Relaxed structures from a DFT study of F at the asymmetric 35.4° grain boundary (1 -4 1)/(-11 -4 5) (Σ27) in L12 Al3Sc

They can include metastable forms and reference structures, such as a clean host or a free molecule. Learned potentials proposed many of the starting structures, and made any amorphous part.

A form of the boundary (Al291F8Sc97), relaxed in r2SCAN:
396
Lattice="13.5538 0 -0.0023 -6.1608 15.6828 -0.0078 1.3728 -3.7095 32.3014" pbc="T T T"
Sc 6.777 0 0
Al -3.08 7.841 0
Sc -1.838 10.451 0.001
Al -0.606 13.063 0.029
Al -0.618 1.886 0.462
Al 0.617 4.498 0.451
Al 1.853 7.114 0.48
Al 3.084 9.723 0.506
Al 4.318 12.338 0.514
Al 5.546 14.952 0.493
Al 4.303 1.166 0.933
Sc 5.541 3.789 0.931
Al 6.773 6.4 0.942
Sc 8.01 8.997 0.975
Al -4.308 11.615 0.979
Sc -3.079 14.234 0.98
Al 9.241 0.433 1.439
Al 10.469 3.047 1.407
Al -1.839 5.676 1.423
Al -0.609 8.263 1.47
Al 0.628 10.884 1.484
Al 1.859 13.495 1.476
Sc 1.823 2.325 1.918
Al 3.08 4.93 1.923
Sc 4.315 7.551 1.934
Al -5.558 15.399 1.928
Al 5.546 10.158 1.952
Sc 6.778 12.787 1.967
Al 6.776 1.602 2.367
Al 8 4.218 2.379
Al 9.262 6.837 2.39
Al -3.054 9.454 2.413
Al -1.831 12.053 2.434
Al -0.605 14.649 2.402
Sc 11.69 0.883 2.889
Al -0.629 3.491 2.874
Sc 0.622 6.073 2.86
Al 1.865 8.688 2.94
Al 4.31 13.938 2.945
Sc 3.068 11.308 2.964
Al 4.301 2.713 3.291
Al 3.043 0.141 3.365
Al 5.566 5.4 3.361
Al 6.778 7.976 3.404
Al 8.013 10.608 3.375
Al -4.306 13.225 3.383
Al 9.23 2.041 3.847
Sc 10.464 4.654 3.758
Sc -0.579 9.863 3.897
Al 0.633 12.503 3.941
Sc 1.85 15.114 3.853
Al -1.795 7.252 3.951
Al 1.773 3.92 4.346
Al 5.513 11.715 4.349
Al 0.552 1.321 4.364
Al 3.084 6.536 4.363
Al 4.338 9.111 4.398
Al 6.748 14.433 4.376
Al 5.526 0.572 4.704
Sc 6.77 3.223 4.753
Al 8.042 5.838 4.842
Sc 9.287 8.447 4.753
Al -3.028 11.055 4.831
Sc -1.86 13.695 4.824
Al 10.457 -0.109 5.346
Al 11.703 2.563 5.285
Al 0.697 7.608 5.334
Al -0.639 5.165 5.412
Al 3.068 12.966 5.411
Al 4.249 4.291 5.476
Al 1.789 10.25 5.49
Sc 2.97 1.713 5.706
Sc 7.968 12.269 5.732
Al 6.8 9.546 5.774
Sc 5.58 6.882 5.944
Al -4.319 14.842 5.872
Al 7.999 1.086 6.25
Al 9.211 3.646 6.162
Al 10.461 6.09 6.254
Al -0.599 11.532 6.252
Al 0.62 14.151 6.38
Al 5.494 13.265 6.603
Al 3.105 8.089 6.702
Sc -1.666 8.799 6.719
Sc 12.948 0.338 6.862
Al 5.531 2.022 6.892
Al 0.315 3.1 6.919
Sc 2.09 5.383 6.865
Sc 4.291 10.664 6.851
Al 9.295 10.24 7.046
Al 4.436 -0.445 7.282
Al 8.396 7.674 7.269
Al -3.105 12.822 7.367
Al 10.46 1.781 7.517
Al 7.418 5.303 7.603
Al 1.848 12.084 7.731
Sc 9.254 -0.817 8.001
Al 4.939 4.379 7.969
F 0.174 8.869 7.997
Al 6.79 10.838 8.129
F 5.196 14.215 8.212
Al 2.623 2.732 8.264
Sc -1.047 5.727 8.419
F -2 7.674 8.42
Al 7.99 13.285 8.434
Al 1.293 7.463 8.544
Al 10.041 4.353 8.66
Al -0.566 12.575 8.684
F 13.616 -0.541 8.762
Sc 7.554 2.753 8.751
Al 6.181 7.74 8.91
Al -2.523 10.754 8.992
Sc 2.304 -0.019 9.177
Al 3.762 6.48 9.196
Al 4.952 1.429 9.271
Al 8.658 9.269 9.367
Al -1.129 3.077 9.497
Al 1.329 4.791 9.576
Sc 4.999 12.607 9.604
Al 2.761 10.864 9.799
Sc 0.08 9.793 9.9
Al 9.923 1.623 10.002
Al 7.388 0.234 10.065
Al 4.922 -1.096 10.182
Sc 8.67 6.547 10.177
Al -2.388 8.095 10.189
Al 6.265 5.07 10.284
Al -3.595 12.956 10.276
Al 5.136 9.873 10.464
Sc 3.761 3.684 10.592
Al 7.527 11.538 10.587
Sc 12.454 0.474 10.717
Al 1.284 2.133 10.711
Al 2.537 8.424 10.793
Al 0.056 6.992 10.975
Sc 1.289 13.217 10.957
Al 9.888 -0.92 11.052
Al 11.161 5.415 11.063
Al 8.709 3.894 11.256
Al -1.188 11.826 11.366
Al 6.254 2.449 11.465
Sc -3.612 10.3 11.613
Al 3.704 0.971 11.68
Sc 5.037 7.269 11.714
Al 7.475 8.754 11.708
Al 1.304 -0.541 11.846
Al 2.523 5.834 11.949
Al 6.209 13.62 11.984
Sc 0.06 4.311 12.106
Al 3.752 12.101 12.12
Al 11.192 2.742 12.212
Al 1.316 10.636 12.306
Sc 8.679 1.294 12.522
Al -1.137 9.159 12.483
Al 6.228 -0.228 12.57
Al 9.916 7.59 12.643
Al 7.467 6.096 12.747
Sc -2.414 13.977 12.776
Al 5.003 4.644 12.933
Al -4.861 12.481 12.974
Al 2.514 3.131 13.107
Sc 6.227 10.953 13.085
Al 0.057 1.618 13.227
Al 3.77 9.455 13.199
Al 11.161 0.112 13.391
Sc 1.296 7.964 13.429
Al 8.684 -1.405 13.532
Al -1.172 6.468 13.557
Sc 9.942 4.933 13.69
Al 0.079 12.824 13.71
Al 7.464 3.466 13.896
Al -2.396 11.325 13.945
Sc 4.998 1.97 14.057
Al 8.684 9.791 14.094
Al 2.521 0.476 14.221
Al 6.218 8.288 14.207
Sc 13.617 -1.043 14.392
Al 3.766 6.811 14.363
Al 1.296 5.312 14.538
Al 4.988 13.135 14.529
Al -1.161 3.803 14.684
Sc 2.537 11.633 14.705
Al 9.93 2.293 14.855
Al 0.075 10.149 14.878
Al 7.452 0.788 15.027
Sc -2.393 8.649 15.042
Al 5 -0.695 15.183
Al 8.699 7.122 15.18
Sc 6.231 5.637 15.341
Al -3.624 13.492 15.365
Al 3.764 4.148 15.512
Al 7.461 11.972 15.515
Sc 1.301 2.653 15.666
Al 4.992 10.464 15.657
Al 12.388 1.134 15.804
Al 2.541 8.974 15.823
Sc 9.919 -0.376 15.971
Al 0.062 7.476 16.001
Al 11.157 5.978 16.147
Al 1.3 13.819 16.142
Al 8.704 4.497 16.291
Sc -1.153 12.349 16.32
Al 6.225 2.999 16.468
Al -3.623 10.839 16.487
Al 3.774 1.51 16.635
Sc 7.465 9.32 16.625
Al 1.305 0.002 16.776
Al 5.002 7.826 16.779
Al 12.39 -1.519 16.926
Sc 2.535 6.336 16.95
Al 0.067 4.852 17.111
Al 3.765 12.668 17.108
Sc 11.158 3.324 17.249
Al 1.313 11.186 17.264
Al 8.691 1.824 17.413
Al -1.164 9.68 17.436
Sc 6.229 0.34 17.586
Al 9.927 8.17 17.608
Al 3.778 -1.162 17.762
Al 7.47 6.661 17.754
Al 5 5.162 17.928
Sc -4.851 13.017 17.899
Al 2.547 3.685 18.084
Al 6.244 11.497 18.07
Al 0.082 2.182 18.197
Sc 3.768 10.004 18.235
Al 11.162 0.649 18.347
Al 1.301 8.508 18.395
Al 8.687 -0.85 18.581
Sc -1.176 7.04 18.601
Al 9.938 5.505 18.734
Al 0.082 13.379 18.759
Sc 7.47 4.009 18.862
Al -2.396 11.862 18.9
Al 4.996 2.519 19.092
Al 8.709 10.355 19.064
Sc 2.539 1.02 19.207
Al 6.252 8.842 19.184
Al 13.627 -0.508 19.318
Al 3.762 7.329 19.358
Sc 11.18 -2.004 19.515
Al 1.299 5.877 19.544
Al -1.151 4.383 19.648
Al 2.537 12.202 19.722
Al 9.903 2.815 19.809
Sc 0.087 10.679 19.769
Al 7.45 1.337 19.985
Al -2.426 9.231 20.079
Al 5.014 -0.127 20.171
Sc 8.706 7.662 20.185
Al 2.557 -1.647 20.307
Al 6.243 6.139 20.342
Al 7.462 12.515 20.445
Al 1.291 3.219 20.583
Sc 3.729 4.705 20.577
Al 5.062 11.003 20.611
Sc 12.378 1.674 20.678
Al 2.512 9.524 20.826
Al 9.954 0.147 20.926
Al 0.057 8.079 21.035
Al -2.396 6.558 21.228
Al -1.123 12.894 21.239
Sc 7.476 -1.244 21.334
Al 8.71 4.981 21.316
Al 6.229 3.55 21.499
Al 7.482 9.841 21.58
Sc -3.688 11.499 21.574
Al 1.239 0.435 21.705
Sc 5.004 8.29 21.699
Al 3.63 2.101 21.828
Al 12.361 -0.982 22.015
Al 2.5 6.903 22.007
Al 11.154 3.879 22.102
Sc 0.096 5.427 22.114
Al 3.843 13.069 22.109
Al 1.378 11.739 22.226
Al -1.157 10.35 22.29
Sc 8.686 2.181 22.392
Al 6.005 1.11 22.492
Sc 3.766 -0.634 22.688
Al 7.437 7.183 22.716
Al 9.894 8.896 22.794
Al 0.108 2.704 22.925
Al 3.814 10.544 23.021
Al 5.003 5.494 23.096
Sc 6.462 11.992 23.115
Al 11.289 1.219 23.3
Al 2.585 4.233 23.381
Sc 1.211 9.22 23.54
F -4.851 12.515 23.529
Al 9.332 -0.602 23.607
Al -1.275 7.621 23.631
Al 7.472 4.51 23.747
Al 0.776 -1.311 23.857
F 10.766 4.3 23.871
Sc 9.813 6.246 23.872
Al 6.143 9.241 24.028
F 3.57 -2.241 24.079
Al 1.976 1.136 24.162
F 8.592 3.104 24.294
Al 3.827 7.594 24.322
Sc -0.488 12.791 24.29
Al 6.918 -0.111 24.56
Al 1.347 6.67 24.688
Al -1.694 10.192 24.774
Al 11.871 -0.849 24.925
Al 0.37 4.299 25.022
Al 4.33 12.418 25.009
Al -0.53 1.733 25.245
Sc 4.475 1.309 25.44
Sc 6.676 6.591 25.426
Al 8.451 8.874 25.372
Al 3.235 9.951 25.4
Sc -4.182 11.636 25.429
Sc 10.432 3.174 25.573
Al 5.661 3.884 25.589
Al 3.272 -1.292 25.688
Al 8.145 -2.178 25.911
Al 9.365 0.441 26.039
Al -1.695 5.884 26.038
Al 0.766 10.887 26.041
Al -0.445 8.327 26.13
Sc 3.185 5.091 26.347
Al 13.085 -2.869 26.419
Al 1.965 2.427 26.517
Sc 0.798 -0.295 26.559
Sc 5.796 10.26 26.585
Al 6.977 1.723 26.801
Al 4.517 7.682 26.815
Al 5.698 -0.993 26.88
Al 9.405 6.808 26.879
Al -1.691 12.082 26.945
Al 8.069 4.365 26.957
Al -2.937 9.411 27.007
Al 0.724 6.135 27.45
Sc 10.626 -1.721 27.467
Al 11.793 0.918 27.46
Sc -0.522 3.527 27.538
Sc 1.995 8.75 27.538
Al 3.24 11.402 27.587
Al 2.018 -2.46 27.916
Al 3.253 0.258 27.942
Al 4.428 2.862 27.893
Al 5.681 5.438 27.928
Al 6.993 8.054 27.946
Al 8.213 10.653 27.927
Al 10.56 4.722 28.34
Sc 6.916 -3.14 28.438
Al 8.133 -0.529 28.35
Sc 9.345 2.11 28.394
Al -0.464 9.932 28.444
Sc -1.699 7.32 28.534
Al 13.072 -1.251 28.908
Al 0.753 1.366 28.917
Al 1.987 3.997 28.888
Al 3.2 6.573 28.93
Al 5.722 11.832 28.926
Al 4.465 9.26 29.001
Al 4.456 -1.965 29.347
Sc 5.697 0.665 29.327
Al 6.901 3.285 29.352
Sc 8.144 5.9 29.432
Al 9.395 8.482 29.417
Sc -2.924 11.09 29.402
Al 9.371 -2.675 29.889
Al 10.596 -0.08 29.857
Al 11.82 2.519 29.879
Al -0.496 5.136 29.902
Al 0.766 7.755 29.912
Al 1.99 10.371 29.924
Sc 1.988 -0.814 30.325
Al 3.22 1.815 30.339
Al 14.323 -3.426 30.363
Sc 4.451 4.423 30.357
Al 5.686 7.043 30.369
Sc 6.943 9.648 30.373
Al 6.906 -1.522 30.815
Al 8.138 1.09 30.807
Al 9.375 3.71 30.821
Al 10.605 6.297 30.868
Al -1.703 8.926 30.884
Al -0.476 11.54 30.852
Sc 11.845 -2.261 31.311
Al 13.074 0.358 31.313
Sc 0.756 2.976 31.316
Al 1.993 5.574 31.349
Sc 3.225 8.184 31.36
Al 4.463 10.807 31.359
Al 3.22 -2.979 31.799
Al 4.448 -0.365 31.777
Al 5.682 2.25 31.786
Al 6.913 4.859 31.811
Al 8.149 7.475 31.84
Al 9.383 10.088 31.829
Al 9.372 -1.09 32.262
Sc 10.604 1.523 32.291

A form of the boundary (Al291F8Sc97), relaxed in r2SCAN:
396
Lattice="13.5538 0 0.0084 -6.1608 15.6828 -0.0103 1.4562 -3.4667 32.3213" pbc="T T T"
Sc 6.777 0 0.008
Sc -1.845 10.449 0.012
Al -0.608 13.064 0.036
Al -0.612 1.884 0.441
Al 0.625 4.507 0.438
Al 1.859 7.119 0.463
Al 3.079 9.725 0.503
Al 4.31 12.339 0.516
Al 5.542 14.956 0.49
Al 4.306 1.159 0.925
Sc 5.544 3.782 0.934
Al 6.777 6.393 0.951
Sc 8.004 8.99 0.993
Al -4.317 11.598 0.989
Sc -3.083 14.224 0.989
Al 9.239 0.44 1.428
Al 10.476 3.048 1.385
Al -1.831 5.692 1.415
Al -0.608 8.274 1.457
Al 0.625 10.895 1.48
Al 1.856 13.506 1.469
Sc 1.834 2.324 1.892
Al 3.09 4.929 1.914
Sc 4.329 7.549 1.941
Al -5.562 15.396 1.942
Al 5.548 10.16 1.978
Sc 6.763 12.775 1.975
Al 6.77 1.589 2.361
Al 7.997 4.209 2.364
Al 9.256 6.841 2.415
Al -3.069 9.441 2.447
Al -1.838 12.051 2.444
Al -0.608 14.657 2.41
Al -0.619 3.49 2.836
Sc 0.647 6.092 2.846
Sc 11.676 0.888 2.87
Al 1.876 8.717 2.901
Al 4.3 13.948 2.917
Sc 3.071 11.33 2.95
Al 4.303 2.697 3.288
Al 3.044 0.141 3.36
Al 5.57 5.385 3.364
Al 8.008 10.577 3.416
Al -4.316 13.149 3.364
Al 6.791 7.97 3.452
Sc 10.459 4.631 3.726
Al 9.234 2.035 3.837
Al -1.788 7.26 3.915
Sc -0.591 9.885 3.896
Al 0.635 12.527 3.924
Sc 1.859 15.134 3.854
Al 0.536 1.336 4.304
Al 1.822 3.911 4.334
Al 3.105 6.529 4.34
Al 4.332 9.151 4.392
Al 5.496 11.769 4.405
Al 6.711 14.426 4.389
Al 5.537 0.566 4.747
Sc 6.766 3.183 4.726
Sc -1.879 13.72 4.845
Al 8.019 5.799 4.85
Sc 9.311 8.389 4.871
Al -3.034 11.054 4.891
Al -0.578 4.996 5.209
Al 0.723 7.664 5.236
Al 11.699 2.558 5.283
Al 10.466 -0.091 5.355
Al 3.084 12.99 5.375
Al 4.269 4.246 5.508
Al 1.789 10.291 5.467
Al -4.417 14.739 5.628
Sc 2.953 1.664 5.719
Al 6.767 9.536 5.789
Sc 7.928 12.234 5.774
Sc 5.524 6.874 5.939
Al 10.58 5.924 6.143
Al 9.164 3.654 6.166
Al -0.58 11.612 6.233
Al 7.989 1.097 6.301
Al 0.695 14.156 6.373
Al 3.073 8.147 6.632
Sc 12.92 0.39 6.848
Al 5.455 13.436 6.762
Al 5.478 2.102 6.91
Sc 2.232 5.459 6.89
F -0.426 7.201 6.851
Sc -1.526 8.952 6.881
Sc 4.3 10.741 6.868
Al 0.305 3.245 7.012
F 1.652 0.229 7.1
Al 9.288 10.204 7.095
Al 4.643 -0.534 7.406
Al -3.217 12.875 7.4
Al 10.457 1.789 7.509
Al 7.633 5.731 7.657
Al 1.848 12.09 7.699
Al 9.657 7.575 7.819
Al 5.111 4.586 7.94
Sc 9.337 -0.853 7.957
F 0.41 9.065 8.021
Al 2.797 2.94 8.209
Al 6.802 10.737 8.184
Sc -1.113 6.007 8.513
Al 7.805 13.378 8.509
Al 10.054 4.513 8.635
Al 1.439 7.605 8.642
Sc 7.573 2.934 8.724
Al -0.556 12.661 8.672
F 13.607 -0.384 8.831
Al 6.385 7.896 8.905
Al -2.516 10.815 9.023
Sc 2.378 0.118 9.202
Al 3.929 6.696 9.162
Al 5.016 1.528 9.301
Al -1.107 3.271 9.504
Al 1.339 4.932 9.54
Al 8.669 9.39 9.47
Sc 5.08 12.69 9.534
Al 2.802 10.993 9.815
Sc 0.082 9.875 9.912
Al 7.46 0.345 10.032
Al 9.961 1.78 9.991
Al -2.349 8.245 10.005
Al 4.984 -0.998 10.208
Al 6.347 5.223 10.307
Sc 8.753 6.678 10.312
Al -3.583 13.071 10.264
Al 5.173 9.973 10.482
Sc 12.517 0.587 10.626
Sc 3.838 3.848 10.568
Al 7.561 11.645 10.62
Al 1.35 2.29 10.673
Al 2.605 8.561 10.841
Al 9.971 -0.825 10.954
Al 0.08 7.121 10.981
Sc 1.332 13.337 10.99
Al 11.22 5.539 11.116
Al 8.762 4.01 11.268
Al -1.155 11.943 11.368
Al 6.318 2.579 11.465
Al 3.761 1.105 11.68
Sc -3.574 10.428 11.656
Al 1.356 -0.416 11.844
Sc 5.098 7.396 11.759
Al 7.524 8.868 11.784
Al 2.575 5.974 11.948
Al 6.257 13.74 11.968
Sc 0.122 4.446 12.102
Al 3.814 12.225 12.102
Al 11.256 2.864 12.208
Al 1.357 10.758 12.312
Sc 8.748 1.402 12.5
Al -1.106 9.267 12.49
Al 6.288 -0.101 12.565
Al 10.004 7.73 12.665
Al 7.516 6.224 12.801
Sc -2.365 14.1 12.78
Al 5.063 4.767 12.937
Al -4.816 12.607 12.991
Al 2.574 3.263 13.09
Sc 6.273 11.079 13.115
Al 0.112 1.742 13.2
Al 3.819 9.583 13.224
Al 11.224 0.228 13.361
Sc 1.343 8.091 13.44
Al 8.75 -1.286 13.514
Al -1.116 6.589 13.589
Sc 9.996 5.059 13.703
Al 0.129 12.947 13.721
Al 7.523 3.579 13.901
Al -2.345 11.455 13.967
Sc 5.053 2.09 14.056
Al 8.734 9.922 14.133
Al 2.577 0.597 14.218
Al 6.266 8.417 14.246
Sc 13.671 -0.919 14.385
Al 3.817 6.935 14.374
Al 1.353 5.436 14.538
Al 5.047 13.262 14.533
Al -1.105 3.922 14.68
Sc 2.591 11.762 14.708
Al 9.988 2.411 14.846
Al 0.125 10.277 14.889
Al 7.511 0.91 15.023
Sc -2.338 8.779 15.062
Al 5.058 -0.574 15.188
Al 8.753 7.251 15.203
Sc 6.282 5.757 15.361
Al -3.572 13.614 15.38
Al 3.82 4.269 15.508
Al 7.517 12.1 15.535
Sc 1.359 2.771 15.652
Al 5.044 10.595 15.677
Al 12.445 1.255 15.791
Al 2.591 9.105 15.836
Sc 9.975 -0.253 15.965
Al 0.115 7.602 16.012
Al -2.342 6.101 16.149
Al 1.354 13.943 16.158
Al 8.734 4.614 16.308
Sc -1.125 12.47 16.354
Al 6.258 3.111 16.483
Al -3.595 10.961 16.528
Al 3.805 1.621 16.642
Sc 7.49 9.445 16.668
Al 1.332 0.116 16.785
Al 5.029 7.947 16.812
Al 12.421 -1.398 16.939
Sc 2.567 6.459 16.958
Al 0.096 4.966 17.117
Al 3.791 12.79 17.131
Sc 11.187 3.437 17.257
Al 1.339 11.307 17.296
Al 8.724 1.939 17.43
Al -1.138 9.805 17.474
Sc 6.258 0.454 17.612
Al 9.954 8.294 17.639
Al 3.802 -1.045 17.786
Al 7.497 6.78 17.781
Al 5.032 5.281 17.945
Sc -4.822 13.135 17.934
Al 2.583 3.8 18.074
Al 6.272 11.62 18.101
Al 0.115 2.294 18.187
Sc 3.797 10.127 18.263
Al 11.194 0.761 18.353
Al 1.326 8.637 18.418
Al 8.72 -0.731 18.598
Sc -1.147 7.157 18.616
Al 9.966 5.627 18.731
Al 0.099 13.503 18.806
Sc 7.507 4.126 18.879
Al -2.375 11.988 18.958
Al 5.03 2.633 19.095
Al 8.737 10.474 19.12
Sc 2.576 1.137 19.204
Al 6.275 8.953 19.229
Al 13.666 -0.391 19.328
Al 3.786 7.449 19.383
Sc 11.214 -1.884 19.54
Al 1.333 5.992 19.519
Al -1.155 4.486 19.654
Al 9.955 2.949 19.829
Sc 0.101 10.814 19.819
Al 2.561 12.317 19.755
Al 7.492 1.458 20.007
Al -2.407 9.352 20.111
Al 5.035 -0.009 20.218
Sc 8.727 7.77 20.217
Al 2.592 -1.524 20.352
Al 6.274 6.242 20.372
Al 1.325 3.348 20.535
Al 7.494 12.632 20.475
Sc 3.751 4.82 20.56
Al 5.089 11.111 20.639
Sc 12.423 1.788 20.663
Al 2.531 9.637 20.855
Al 10.004 0.273 20.951
Al 0.088 8.206 21.051
Al -2.371 6.677 21.203
Sc 7.517 -1.121 21.329
Al 8.769 5.096 21.338
Al -1.122 13.041 21.366
Al 6.244 3.656 21.478
Al 7.5 9.926 21.646
Al 1.288 0.571 21.699
Sc -3.668 11.629 21.694
Al 3.676 2.243 21.837
Sc 5.011 8.368 21.751
Sc 0.096 5.538 22.007
Al 2.502 6.993 22.013
Al 12.433 -0.855 22.055
Al 3.866 13.214 22.112
Al 11.198 3.971 22.314
Al -1.112 10.436 22.328
Al 1.389 11.871 22.288
Sc 8.767 2.341 22.407
Al 6.048 1.223 22.505
Sc 3.769 -0.474 22.786
Al 0.181 2.826 22.849
Al 7.51 7.284 22.779
Al 9.956 8.945 22.815
Al 3.833 10.688 23.018
Sc 6.471 12.098 23.118
Al 4.92 5.52 23.157
Al 11.365 1.401 23.296
Al 2.464 4.32 23.415
F -4.758 12.6 23.489
Al 9.406 -0.445 23.648
Sc 1.277 9.282 23.595
Al 7.411 4.611 23.677
Al -1.205 7.703 23.684
Al 1.044 -1.162 23.81
Sc 9.962 6.209 23.806
Al 2.048 1.48 24.135
Al 6.052 9.276 24.111
F 8.439 3.151 24.299
Sc 5.673 -2.614 24.373
Al 3.738 7.63 24.38
Al -0.808 4.642 24.5
Al 7.001 0.126 24.621
Al 1.216 6.486 24.662
Al -1.608 10.427 24.811
Al 12.067 -0.659 24.919
Al 4.206 12.751 24.913
Al -0.439 2.012 25.225
F 7.197 11.988 25.22
Al 8.544 8.972 25.308
Sc 10.376 3.264 25.438
Sc 6.618 6.757 25.429
Al 3.371 10.114 25.409
Sc 4.549 1.475 25.452
F 9.275 5.015 25.468
Sc -4.071 11.826 25.471
Al 3.394 -1.22 25.558
Al 5.777 4.069 25.687
Al 8.154 -1.939 25.947
Al 0.86 11.119 26.018
Al 9.43 0.605 26.086
Al -1.73 6.293 26.177
Al -0.315 8.562 26.153
Sc 3.325 5.342 26.38
Sc 0.921 -0.018 26.545
Al 2.082 2.68 26.531
Sc 5.896 10.552 26.6
Al 13.266 -2.523 26.692
Al 4.581 7.97 26.811
Al 5.765 -0.773 26.944
Al 7.06 1.925 26.852
Al -2.85 9.658 27.037
Al -1.617 12.307 26.964
Al 8.126 4.552 27.083
Al 9.427 7.22 27.11
Al 11.883 1.162 27.428
Sc -0.461 3.828 27.449
Sc 10.729 -1.504 27.474
Al 0.83 6.417 27.469
Sc 2.084 9.033 27.594
Al 3.313 11.65 27.573
Al 2.138 -2.209 27.931
Al 3.353 0.447 27.914
Al 4.517 3.065 27.927
Al 5.745 5.687 27.979
Al 7.028 8.305 27.986
Al 8.313 10.88 28.015
Al 8.214 -0.311 28.395
Sc 9.441 2.331 28.424
Al 10.637 4.956 28.404
Sc 6.99 -2.918 28.465
Al -0.385 10.181 28.482
Sc -1.61 7.585 28.594
Al 0.842 1.639 28.903
Al 2.058 4.246 28.867
Al 13.165 -0.932 28.956
Al 3.279 6.831 28.955
Al 4.546 9.519 29.031
Al 5.805 12.075 28.96
Al 4.549 -1.732 29.403
Sc 5.778 0.886 29.369
Al 6.973 3.499 29.418
Sc -2.827 11.328 29.449
Sc 8.202 6.124 29.474
Al 9.468 8.726 29.484
Al 9.457 -2.441 29.91
Al 10.687 0.165 29.876
Al 11.918 2.775 29.873
Al -0.407 5.375 29.904
Al 0.852 8.007 29.956
Al 2.079 10.627 29.958
Sc 2.086 -0.559 30.345
Al 3.301 2.057 30.341
Al 14.411 -3.18 30.377
Sc 4.52 4.667 30.378
Al 5.76 7.287 30.405
Sc 7.015 9.892 30.427
Al 8.224 1.321 30.84
Al 6.993 -1.29 30.85
Al 9.457 3.942 30.862
Al 10.68 6.524 30.905
Al -1.626 9.168 30.934
Al -0.39 11.777 30.891
Sc 11.932 -2.008 31.33
Al 13.166 0.618 31.331
Sc 0.846 3.226 31.327
Al 2.072 5.823 31.368
Sc 3.305 8.434 31.386
Al 4.543 11.057 31.394
Al 3.308 -2.74 31.829
Al 4.539 -0.123 31.804
Al 5.77 2.491 31.816
Al 6.99 5.097 31.857
Al 8.224 7.709 31.881
Al 9.461 10.332 31.879
Al 9.457 -0.848 32.284
Sc 10.694 1.767 32.308
Al -1.624 4.375 32.311

The guest in the perfect crystal (Al108FSc36), relaxed in r2SCAN:
145
Lattice="14.7345 0 0 -5.6671 13.6011 0 4.5337 6.8005 12.2598" pbc="T T T"
Sc 0.005 0.007 0.009
Al 2.839 0.563 -0.001
Sc 5.666 1.131 0.001
Al 8.493 1.718 0.017
Sc 11.342 2.273 0.009
Al 5.099 3.959 0
Sc 7.927 4.54 0.005
Al 10.765 5.102 -0.001
Sc 4.534 6.785 0.003
Al 7.369 7.359 -0.001
Sc 10.201 7.93 0.002
Al -1.703 8.494 0.001
Sc 1.121 9.06 0.004
Sc 6.819 10.18 0.02
Al 9.658 10.765 0.017
Sc -2.255 11.329 0.005
Al 0.563 11.896 0
Sc 3.376 12.475 0.022
Al 3.936 9.583 0.099
Al 1.136 1.697 2.042
Al 3.968 2.26 2.04
Al 6.796 2.835 2.046
Al 9.633 3.402 2.045
Al 12.465 3.967 2.042
Al 0.568 4.531 2.035
Al 3.398 5.096 2.039
Al 6.237 5.663 2.043
Al 9.069 6.232 2.045
Al 11.899 6.796 2.041
Al -0.002 7.362 2.04
Al 8.51 9.061 2.05
Al 11.338 9.63 2.046
Al -0.567 10.199 2.043
Al 5.11 11.343 2.045
Al 7.933 11.906 2.043
Al -3.961 12.464 2.045
Al -1.134 13.034 2.045
Al 4.54 14.168 2.043
Al 7.365 14.726 2.043
Al 2.823 7.913 2.052
Al 5.674 8.488 2.051
Al 2.254 10.769 2.051
Al 1.695 13.604 2.05
Sc 11.335 2.265 4.085
Al 14.168 2.83 4.08
Sc 2.272 3.392 4.07
Al 5.105 3.961 4.079
Sc 7.932 4.533 4.085
Al 10.766 5.098 4.083
Sc 13.594 5.667 4.07
Al 1.7 6.229 4.087
Sc 4.544 6.796 4.079
Al 7.375 7.364 4.087
Sc 10.203 7.932 4.087
Al 13.031 8.5 4.079
Sc 1.128 9.073 4.078
Al 3.975 9.642 4.064
Sc 6.807 10.201 4.084
Al 9.638 10.767 4.087
Sc -2.264 11.331 4.085
Al 0.565 11.905 4.088
Sc 3.4 12.472 4.084
Al 6.236 13.034 4.088
Sc 9.068 13.6 4.085
Al -2.831 14.163 4.084
Sc -0.001 14.735 4.087
Al 2.835 15.302 4.087
Al 12.455 3.972 6.128
Al 15.295 4.519 6.076
Al 3.402 5.097 6.119
Al 6.241 5.662 6.124
Al 9.066 6.233 6.126
Al 11.899 6.796 6.124
Al 14.73 7.366 6.119
Al 2.891 8.017 6.072
Al 5.683 8.503 6.121
Al 8.51 9.068 6.13
Al 11.333 9.635 6.128
Al -0.569 10.202 6.124
Al 2.264 10.783 6.121
Al 5.102 11.331 6.127
Al 7.933 11.896 6.127
Al 10.767 12.46 6.127
Al -1.132 13.032 6.127
Al 1.701 13.607 6.13
Al 4.531 14.164 6.127
Al 7.366 14.728 6.129
Al 10.212 15.29 6.129
Al -1.699 15.862 6.124
Al 1.136 16.433 6.128
Al 3.964 16.995 6.126
Al 16.57 6.437 7.916
Sc 7.94 4.532 8.171
Al 10.765 5.094 8.17
Sc 13.569 5.678 8.166
Sc 4.568 6.803 8.166
Al 7.38 7.366 8.175
Sc 10.208 7.928 8.174
Al 13.029 8.508 8.168
Sc 1.124 9.101 8.166
Al 3.972 9.637 8.18
Sc 6.803 10.196 8.171
Al 9.636 10.76 8.172
Sc 12.466 11.336 8.171
Al 0.565 11.911 8.175
Sc 3.397 12.467 8.171
Al 6.23 13.024 8.172
Sc 9.064 13.58 8.171
Al 11.899 14.161 8.17
Sc -0.006 14.738 8.174
Al 2.83 15.298 8.172
Sc 5.651 15.855 8.171
Al 8.472 16.387 8.16
Sc 11.362 16.975 8.167
Al -0.552 17.564 8.168
F 15.744 5.194 8.966
Al 9.073 6.231 10.218
Al 11.893 6.8 10.22
Al 17.55 7.905 10.198
Al 5.663 8.503 10.218
Al 8.503 9.063 10.217
Al 11.335 9.633 10.219
Al 14.164 10.224 10.228
Al 2.272 10.764 10.218
Al 5.102 11.332 10.216
Al 7.929 11.893 10.215
Al 10.767 12.456 10.215
Al 13.597 13.037 10.218
Al 1.7 13.598 10.217
Al 4.529 14.16 10.215
Al 7.364 14.726 10.217
Al 10.196 15.288 10.214
Al 13.042 15.857 10.221
Al 1.134 16.434 10.219
Al 3.961 16.994 10.215
Al 6.791 17.558 10.215
Al 0.595 19.271 10.228
Al 14.661 7.48 10.27
Al 12.602 18.675 10.269
Al 9.494 17.921 10.458
Al 10.76 19.819 12.222
Al 3.969 9.633 12.254
Sc 6.801 10.195 12.258
Sc 3.397 12.464 12.258
Al 6.232 13.027 12.256
